Relaxed structures from a DFT study of Al on Ge's site at the 30° Shockley partial in Ge (Fd-3m)

They can include metastable forms and reference structures, such as a clean host or a free molecule. Learned potentials proposed many of the starting structures, and made any amorphous part.

The defect in the dipole's cell (AlGe575, charge +1), relaxed in r2SCAN:
576
Lattice="21.4749 -19.7064 0.976 20.3655 19.7064 -0.8394 0 0 16.0607" pbc="T T T"
Ge 12.51 9.422 -0.338
Ge 28.771 10.251 -0.282
Ge 17.22 6.145 -0.165
Ge 26.494 6.96 -0.193
Ge 19.521 9.418 -0.153
Ge 26.47 9.412 -0.203
Ge 14.849 10.236 -0.217
Ge 21.841 10.232 -0.151
Ge 14.873 12.707 -0.191
Ge 21.942 2.86 -0.056
Ge 17.277 3.685 -0.095
Ge 24.247 3.683 -0.083
Ge 24.187 6.139 -0.141
Ge 19.543 6.956 -0.138
Ge 21.85 12.693 -0.119
Ge 17.213 13.516 -0.128
Ge 24.165 13.513 -0.149
Ge 24.206 15.972 -0.078
Ge 17.28 15.98 -0.042
Ge 19.618 16.805 -0.025
Ge 19.747 -0.416 0.086
Ge 15.198 0.403 0.073
Ge 22.048 0.402 0.063
Ge 12.932 -0.429 0.153
Ge 12.969 -2.901 0.287
Ge 26.904 -2.87 0.264
Ge 29.354 -6.957 0.426
Al 31.679 -3.582 0.449
Ge 10.747 -6.303 0.46
Ge 31.669 -6.076 0.526
Ge 10.739 -3.895 0.457
Ge 8.409 -7.023 0.581
Ge 6.141 -2.894 0.697
Ge 34.036 -2.835 0.91
Ge 6.205 -0.408 0.873
Ge 3.948 0.43 0.976
Ge 41.295 -0.428 1.113
Ge 39.008 0.413 1.179
Ge 4.234 2.888 1.207
Ge 6.602 3.69 1.281
Ge 34.295 -0.401 1.369
Ge 6.65 6.157 1.37
Ge 34.564 3.761 1.503
Ge 34.587 6.202 1.546
Ge 8.998 6.944 1.581
Ge 11.351 10.267 1.648
Ge 32.261 2.982 1.722
Ge 13.709 6.136 1.745
Ge 29.96 7.008 1.673
Ge 29.943 9.448 1.694
Ge 9.598 -0.653 1.791
Ge 11.433 2.811 1.752
Ge 13.753 3.67 1.831
Ge 27.666 6.154 1.802
Ge 16.037 6.958 1.826
Ge 16.024 9.424 1.804
Ge 25.311 10.226 1.814
Ge 25.311 12.678 1.84
Ge 18.456 2.862 1.937
Ge 25.42 2.864 1.924
Ge 20.77 3.678 1.94
Ge 27.714 3.698 1.858
Ge 20.71 6.137 1.879
Ge 23.024 6.953 1.868
Ge 22.999 9.41 1.853
Ge 18.353 10.236 1.85
Ge 18.371 12.7 1.884
Ge 20.697 13.516 1.897
Ge 30.091 -0.409 2.028
Ge 25.559 0.406 2.015
Ge 20.754 15.977 1.978
Ge 23.075 16.807 1.952
Ge 16.285 -0.42 2.134
Ge 23.257 -0.417 2.06
Ge 11.747 0.384 2.134
Ge 18.586 0.406 2.091
Ge 18.766 -16.819 2.202
Ge 21.087 -15.988 2.176
Ge 21.072 -3.688 2.21
Ge 16.422 -2.878 2.227
Ge 23.386 -2.874 2.214
Ge 21.143 -13.527 2.256
Ge 16.528 -12.691 2.313
Ge 23.468 -12.708 2.268
Ge 16.529 -10.238 2.339
Ge 23.488 -10.244 2.302
Ge 18.841 -9.421 2.299
Ge 25.815 -9.429 2.346
Ge 18.818 -6.964 2.284
Ge 25.812 -6.963 2.324
Ge 14.174 -6.167 2.349
Ge 21.132 -6.148 2.272
Ge 14.128 -3.711 2.292
Ge 28.093 -3.667 2.332
Ge 28.14 -6.139 2.396
Ge 9.581 -3.009 2.431
Ge 30.41 -2.833 2.384
Ge 32.25 0.622 2.354
Ge 30.496 -10.277 2.509
Ge 11.897 -9.463 2.459
Ge 11.882 -7.023 2.48
Ge 32.834 -6.96 2.552
Ge 7.253 -6.218 2.607
Ge 7.276 -3.778 2.651
Ge 35.181 -6.162 2.779
Ge 7.578 0.378 2.799
Ge 35.258 -3.69 2.866
Ge 37.617 -2.902 2.959
Ge 2.833 -0.426 2.976
Ge 0.547 0.416 3.041
Ge 37.898 -0.441 3.183
Ge 35.643 0.407 3.289
Ge 7.801 2.825 3.271
Ge 35.704 2.888 3.461
Ge 10.175 6.082 3.624
Ge 33.432 7.008 3.573
Ge 10.172 3.586 3.686
Ge 31.102 3.878 3.693
Ge 31.094 6.286 3.693
Ge 12.511 6.934 3.728
Ge 12.514 9.417 3.68
Ge 28.788 10.235 3.732
Ge 26.505 6.966 3.819
Ge 26.476 9.419 3.811
Ge 14.848 10.24 3.801
Ge 14.866 12.715 3.825
Ge 14.947 2.854 3.883
Ge 28.867 2.894 3.869
Ge 17.27 3.678 3.922
Ge 24.255 3.681 3.929
Ge 17.214 6.14 3.851
Ge 24.198 6.139 3.872
Ge 19.537 6.954 3.878
Ge 19.52 9.417 3.86
Ge 21.841 10.233 3.863
Ge 21.857 12.695 3.893
Ge 17.208 13.515 3.895
Ge 24.175 13.514 3.863
Ge 24.226 15.975 3.932
Ge 28.91 0.427 3.995
Ge 21.95 2.862 3.958
Ge 17.278 15.978 3.989
Ge 19.611 16.805 4.002
Ge 19.795 -0.414 4.088
Ge 26.646 -0.415 4.077
Ge 15.073 0.4 4.122
Ge 22.095 0.405 4.064
Ge 22.222 -16.818 4.179
Ge 17.638 -15.98 4.232
Ge 24.56 -15.986 4.197
Ge 17.595 -3.696 4.234
Ge 19.899 -2.872 4.207
Ge 12.764 -0.455 4.231
Ge 17.677 -13.522 4.303
Ge 24.624 -13.523 4.28
Ge 19.991 -12.702 4.272
Ge 26.962 -12.711 4.343
Ge 20 -10.242 4.304
Ge 22.319 -9.426 4.305
Ge 15.347 -6.973 4.345
Ge 22.3 -6.965 4.29
Ge 17.654 -6.152 4.292
Ge 24.622 -6.153 4.314
Ge 24.556 -3.693 4.252
Ge 12.97 -2.903 4.309
Ge 26.868 -2.867 4.287
Ge 13.07 -10.266 4.436
Ge 26.992 -10.24 4.367
Ge 15.37 -9.425 4.355
Ge 29.341 -6.941 4.433
Ge 29.33 -9.426 4.487
Ge 10.7 -6.174 4.484
Ge 31.681 -6.087 4.526
Ge 10.682 -3.711 4.489
Ge 31.671 -3.589 4.463
Ge 8.405 -7.022 4.598
Ge 6.185 -2.924 4.703
Ge 6.402 -0.457 4.82
Ge 34.072 -2.864 4.869
Ge 4.1 0.409 4.94
Ge 32.314 0.629 4.923
Ge 41.231 -0.427 5.175
Ge 4.258 2.879 5.21
Ge 34.451 -0.431 5.262
Ge 38.943 0.413 5.253
Ge 6.617 3.683 5.276
Ge 6.66 6.153 5.374
Ge 34.586 3.774 5.485
Ge 32.292 2.981 5.602
Ge 34.594 6.21 5.557
Ge 9.004 6.943 5.59
Ge 29.955 7.013 5.739
Ge 29.943 9.451 5.736
Ge 11.347 10.273 5.655
Ge 11.402 2.793 5.782
Ge 13.699 6.122 5.767
Ge 27.659 6.161 5.827
Ge 16.03 6.949 5.842
Ge 16.023 9.417 5.818
Ge 25.31 10.223 5.829
Ge 30.266 -0.374 5.92
Ge 18.461 2.863 5.948
Ge 25.413 2.867 5.949
Ge 13.736 3.65 5.853
Ge 27.705 3.707 5.871
Ge 20.712 6.138 5.891
Ge 23.026 6.953 5.878
Ge 22.998 9.409 5.866
Ge 18.354 10.229 5.866
Ge 18.376 12.693 5.896
Ge 25.306 12.674 5.861
Ge 20.702 13.514 5.909
Ge 20.772 3.68 5.952
Ge 20.767 15.975 5.988
Ge 23.089 16.808 5.96
Ge 16.323 -0.422 6.098
Ge 23.226 -0.417 6.108
Ge 18.614 0.407 6.073
Ge 25.518 0.409 6.08
Ge 18.757 -16.819 6.228
Ge 21.08 -15.985 6.2
Ge 21.063 -3.69 6.231
Ge 16.426 -2.88 6.233
Ge 23.372 -2.874 6.236
Ge 21.139 -13.524 6.275
Ge 16.534 -12.686 6.323
Ge 23.464 -12.701 6.287
Ge 23.488 -10.238 6.317
Ge 18.841 -9.42 6.316
Ge 18.815 -6.964 6.304
Ge 25.813 -6.955 6.338
Ge 21.128 -6.149 6.291
Ge 14.133 -3.714 6.313
Ge 28.107 -3.659 6.326
Ge 11.574 0.358 6.256
Ge 16.53 -10.235 6.354
Ge 11.898 -9.466 6.447
Ge 25.818 -9.423 6.363
Ge 11.886 -7.028 6.443
Ge 14.179 -6.17 6.357
Ge 28.146 -6.132 6.412
Ge 30.446 -2.81 6.402
Ge 30.495 -10.277 6.523
Ge 32.834 -6.945 6.583
Ge 7.246 -6.223 6.628
Ge 9.549 -2.999 6.579
Ge 7.254 -3.786 6.7
Ge 35.18 -6.16 6.806
Ge 35.219 -3.688 6.903
Ge 2.903 -0.424 6.934
Ge 7.392 0.417 6.922
Ge 37.582 -2.891 6.973
Ge 0.615 0.417 7.012
Ge 37.742 -0.42 7.244
Ge 9.529 -0.646 7.253
Ge 7.765 2.849 7.305
Ge 35.437 0.443 7.365
Ge 35.656 2.91 7.482
Ge 10.166 6.088 7.643
Ge 33.434 7.009 7.587
Ge 10.154 3.594 7.707
Ge 31.16 3.696 7.692
Ge 31.14 6.159 7.699
Ge 12.505 6.94 7.741
Ge 12.511 9.424 7.692
Ge 28.771 10.252 7.748
Ge 26.492 6.965 7.838
Ge 26.47 9.415 7.828
Ge 14.85 10.235 7.813
Ge 14.875 12.707 7.84
Ge 29.08 0.442 7.945
Ge 14.963 2.85 7.894
Ge 28.869 2.89 7.872
Ge 17.277 3.684 7.935
Ge 24.244 3.685 7.947
Ge 17.221 6.145 7.865
Ge 24.186 6.141 7.89
Ge 19.543 6.956 7.892
Ge 19.522 9.417 7.877
Ge 21.842 10.231 7.879
Ge 21.851 12.692 7.911
Ge 17.215 13.514 7.903
Ge 24.166 13.512 7.881
Ge 21.94 2.861 7.975
Ge 17.278 15.978 7.989
Ge 24.21 15.971 7.953
Ge 19.618 16.806 8.006
Ge 19.744 -0.416 8.116
Ge 26.769 -0.412 8.057
Ge 15.199 0.401 8.103
Ge 22.044 0.403 8.092
Ge 22.238 -16.816 8.187
Ge 24.574 -15.988 8.201
Ge 19.885 -2.873 8.225
Ge 12.932 -0.43 8.184
Ge 17.614 -15.987 8.253
Ge 17.665 -13.526 8.321
Ge 24.631 -13.525 8.289
Ge 19.983 -12.706 8.29
Ge 20 -10.244 8.319
Ge 22.319 -9.425 8.322
Ge 22.304 -6.963 8.304
Ge 17.642 -6.151 8.31
Ge 24.628 -6.149 8.33
Ge 17.583 -3.693 8.252
Ge 24.57 -3.686 8.259
Ge 12.969 -2.901 8.317
Ge 26.895 -2.866 8.296
Ge 26.97 -12.719 8.353
Ge 26.993 -10.246 8.382
Ge 15.363 -9.431 8.372
Ge 15.335 -6.978 8.363
Ge 13.052 -10.249 8.452
Ge 29.329 -9.429 8.503
Ge 29.332 -6.944 8.456
Ge 10.747 -6.303 8.49
Ge 10.739 -3.895 8.487
Ge 31.666 -3.594 8.496
Ge 8.409 -7.022 8.611
Ge 31.668 -6.092 8.557
Ge 6.144 -2.894 8.727
Ge 34.039 -2.84 8.915
Ge 6.207 -0.408 8.903
Ge 3.949 0.431 9.006
Ge 41.294 -0.427 9.143
Ge 39.007 0.413 9.21
Ge 4.236 2.889 9.237
Ge 6.603 3.691 9.311
Ge 34.263 -0.392 9.388
Ge 6.651 6.159 9.401
Ge 34.564 3.763 9.534
Ge 34.586 6.203 9.577
Ge 8.999 6.944 9.611
Ge 29.959 7.009 9.703
Ge 29.943 9.448 9.725
Ge 11.348 10.271 9.673
Ge 9.599 -0.653 9.822
Ge 11.433 2.811 9.782
Ge 32.259 2.993 9.751
Ge 13.711 6.133 9.773
Ge 27.665 6.156 9.831
Ge 16.025 9.424 9.836
Ge 25.311 10.227 9.846
Ge 13.754 3.668 9.86
Ge 27.711 3.703 9.886
Ge 20.71 6.137 9.91
Ge 16.037 6.958 9.856
Ge 23.023 6.953 9.899
Ge 23 9.41 9.884
Ge 18.354 10.235 9.88
Ge 18.371 12.699 9.915
Ge 25.311 12.679 9.871
Ge 20.697 13.516 9.927
Ge 30.092 -0.398 10.044
Ge 25.553 0.408 10.045
Ge 18.456 2.862 9.967
Ge 25.417 2.866 9.953
Ge 20.769 3.678 9.972
Ge 20.758 15.977 10.006
Ge 23.077 16.807 9.98
Ge 23.252 -0.416 10.088
Ge 18.586 0.406 10.122
Ge 18.766 -16.819 10.233
Ge 21.087 -15.988 10.207
Ge 21.067 -3.689 10.239
Ge 23.379 -2.874 10.243
Ge 16.285 -0.421 10.165
Ge 11.747 0.384 10.164
Ge 21.143 -13.527 10.287
Ge 16.528 -12.691 10.344
Ge 23.468 -12.708 10.299
Ge 23.487 -10.244 10.332
Ge 18.84 -9.422 10.329
Ge 18.817 -6.964 10.314
Ge 21.131 -6.148 10.303
Ge 14.127 -3.711 10.324
Ge 28.087 -3.678 10.349
Ge 16.42 -2.878 10.259
Ge 16.529 -10.238 10.369
Ge 25.816 -9.43 10.378
Ge 25.805 -6.964 10.356
Ge 14.174 -6.167 10.38
Ge 28.134 -6.145 10.439
Ge 30.412 -2.825 10.427
Ge 32.241 0.638 10.395
Ge 30.494 -10.276 10.543
Ge 11.897 -9.462 10.489
Ge 11.881 -7.022 10.51
Ge 9.582 -3.009 10.462
Ge 32.838 -6.947 10.608
Ge 7.254 -6.218 10.638
Ge 7.277 -3.778 10.682
Ge 35.188 -6.166 10.815
Ge 7.579 0.378 10.83
Ge 35.231 -3.698 10.914
Ge 37.603 -2.901 10.98
Ge 2.833 -0.426 11.005
Ge 0.547 0.416 11.071
Ge 37.891 -0.443 11.21
Ge 35.63 0.392 11.319
Ge 7.801 2.825 11.301
Ge 35.698 2.878 11.489
Ge 33.431 7.008 11.603
Ge 10.172 3.585 11.715
Ge 31.101 3.88 11.726
Ge 10.175 6.082 11.654
Ge 31.094 6.287 11.723
Ge 12.515 9.414 11.705
Ge 12.512 6.932 11.752
Ge 26.477 9.418 11.842
Ge 14.848 10.241 11.831
Ge 28.788 10.235 11.763
Ge 14.947 2.853 11.913
Ge 28.866 2.893 11.89
Ge 17.214 6.14 11.882
Ge 24.198 6.139 11.903
Ge 19.537 6.954 11.908
Ge 26.505 6.965 11.85
Ge 19.52 9.417 11.892
Ge 21.841 10.233 11.894
Ge 14.865 12.715 11.867
Ge 21.857 12.695 11.924
Ge 17.208 13.516 11.924
Ge 24.175 13.514 11.894
Ge 28.901 0.427 12.017
Ge 21.95 2.862 11.988
Ge 17.27 3.677 11.953
Ge 24.255 3.68 11.961
Ge 17.276 15.979 12.012
Ge 24.227 15.975 11.962
Ge 19.61 16.805 12.025
Ge 19.795 -0.414 12.119
Ge 26.639 -0.416 12.103
Ge 22.095 0.405 12.095
Ge 22.223 -16.818 12.209
Ge 24.56 -15.986 12.227
Ge 19.899 -2.872 12.238
Ge 15.073 0.4 12.153
Ge 17.634 -15.985 12.262
Ge 17.674 -13.525 12.333
Ge 24.624 -13.524 12.311
Ge 19.989 -12.704 12.303
Ge 19.999 -10.243 12.334
Ge 22.318 -9.427 12.336
Ge 22.299 -6.966 12.32
Ge 17.654 -6.152 12.323
Ge 24.621 -6.154 12.349
Ge 17.595 -3.696 12.265
Ge 24.557 -3.694 12.272
Ge 12.97 -2.903 12.34
Ge 26.869 -2.867 12.314
Ge 12.764 -0.455 12.262
Ge 26.962 -12.712 12.374
Ge 26.991 -10.241 12.4
Ge 15.37 -9.425 12.386
Ge 15.347 -6.973 12.375
Ge 13.069 -10.266 12.466
Ge 29.329 -9.428 12.522
Ge 29.34 -6.943 12.475
Ge 10.7 -6.174 12.514
Ge 10.682 -3.711 12.52
Ge 31.661 -3.589 12.511
Ge 8.405 -7.022 12.628
Ge 31.677 -6.089 12.58
Ge 6.185 -2.925 12.733
Ge 6.402 -0.458 12.85
Ge 34.065 -2.869 12.926
Ge 4.099 0.408 12.97
Ge 32.301 0.627 12.964
Ge 41.229 -0.429 13.202
Ge 4.257 2.877 13.24
Ge 34.441 -0.434 13.3
Ge 38.94 0.412 13.282
Ge 6.616 3.681 13.306
Ge 6.659 6.151 13.405
Ge 34.585 3.771 13.514
Ge 32.29 2.98 13.634
Ge 34.594 6.209 13.586
Ge 9.003 6.941 13.62
Ge 11.351 10.262 13.679
Ge 11.401 2.794 13.813
Ge 13.698 6.123 13.795
Ge 29.955 7.012 13.771
Ge 16.021 9.417 13.849
Ge 29.943 9.451 13.767
Ge 30.243 -0.381 13.932
Ge 13.736 3.651 13.882
Ge 27.708 3.701 13.901
Ge 20.712 6.138 13.921
Ge 27.661 6.156 13.856
Ge 16.03 6.949 13.872
Ge 23.026 6.952 13.909
Ge 22.998 9.409 13.897
Ge 18.352 10.23 13.895
Ge 25.31 10.223 13.86
Ge 18.375 12.695 13.927
Ge 25.306 12.674 13.891
Ge 20.701 13.514 13.938
Ge 18.461 2.863 13.979
Ge 25.415 2.865 13.978
Ge 20.773 3.679 13.983
Ge 20.763 15.976 14.015
Ge 23.086 16.808 13.988
Ge 16.324 -0.421 14.13
Ge 23.229 -0.418 14.138
Ge 18.615 0.407 14.104
Ge 25.521 0.407 14.113
Ge 21.079 -15.986 14.229
Ge 18.756 -16.82 14.257
Ge 21.138 -13.525 14.305
Ge 23.463 -12.702 14.318
Ge 23.488 -10.238 14.348
Ge 18.842 -9.421 14.346
Ge 18.816 -6.964 14.334
Ge 21.129 -6.149 14.322
Ge 14.134 -3.714 14.344
Ge 21.069 -3.69 14.259
Ge 28.114 -3.648 14.341
Ge 16.427 -2.879 14.264
Ge 23.38 -2.875 14.264
Ge 11.574 0.359 14.286
Ge 16.533 -12.687 14.353
Ge 16.53 -10.235 14.384
Ge 25.818 -9.422 14.396
Ge 25.819 -6.953 14.371
Ge 14.18 -6.17 14.388
Ge 30.434 -2.788 14.445
Ge 11.898 -9.466 14.477
Ge 11.886 -7.028 14.474
Ge 28.151 -6.126 14.454
Ge 30.496 -10.28 14.557
Ge 32.829 -6.966 14.637
Ge 9.548 -2.999 14.61
Ge 7.246 -6.223 14.659
Ge 7.253 -3.786 14.731
Ge 35.172 -6.155 14.841
Ge 35.231 -3.68 14.967
Ge 37.589 -2.892 14.996
Ge 2.902 -0.424 14.963
Ge 0.613 0.415 15.041
Ge 7.392 0.416 14.953
Ge 9.529 -0.646 15.284
Ge 37.741 -0.422 15.273
Ge 7.765 2.849 15.335
Ge 35.438 0.446 15.4
Ge 35.657 2.911 15.511
Ge 33.435 7.007 15.617
Ge 10.153 3.594 15.738
Ge 31.16 3.693 15.726
Ge 10.166 6.087 15.674
Ge 31.141 6.157 15.73
Ge 12.505 6.939 15.772
Ge 14.962 2.853 15.925
Ge 28.87 2.884 15.904
Ge 29.087 0.436 15.981
Ge 26.775 -0.415 16.089
Ge 22.236 -16.819 16.217
Ge 24.572 -15.991 16.231
Ge 17.614 -15.986 16.283
Ge 24.629 -13.529 16.319
Ge 19.983 -12.705 16.32
Ge 20.001 -10.243 16.35
Ge 22.307 -6.962 16.335
Ge 17.643 -6.151 16.34
Ge 17.587 -3.693 16.282
Ge 24.578 -3.685 16.289
Ge 19.891 -2.873 16.254
Ge 17.666 -13.525 16.351
Ge 26.966 -12.725 16.383
Ge 26.99 -10.254 16.412
Ge 15.364 -9.431 16.402
Ge 22.32 -9.425 16.352
Ge 15.336 -6.978 16.394
Ge 24.63 -6.148 16.361
Ge 13.053 -10.25 16.482
Ge 29.32 -9.435 16.534
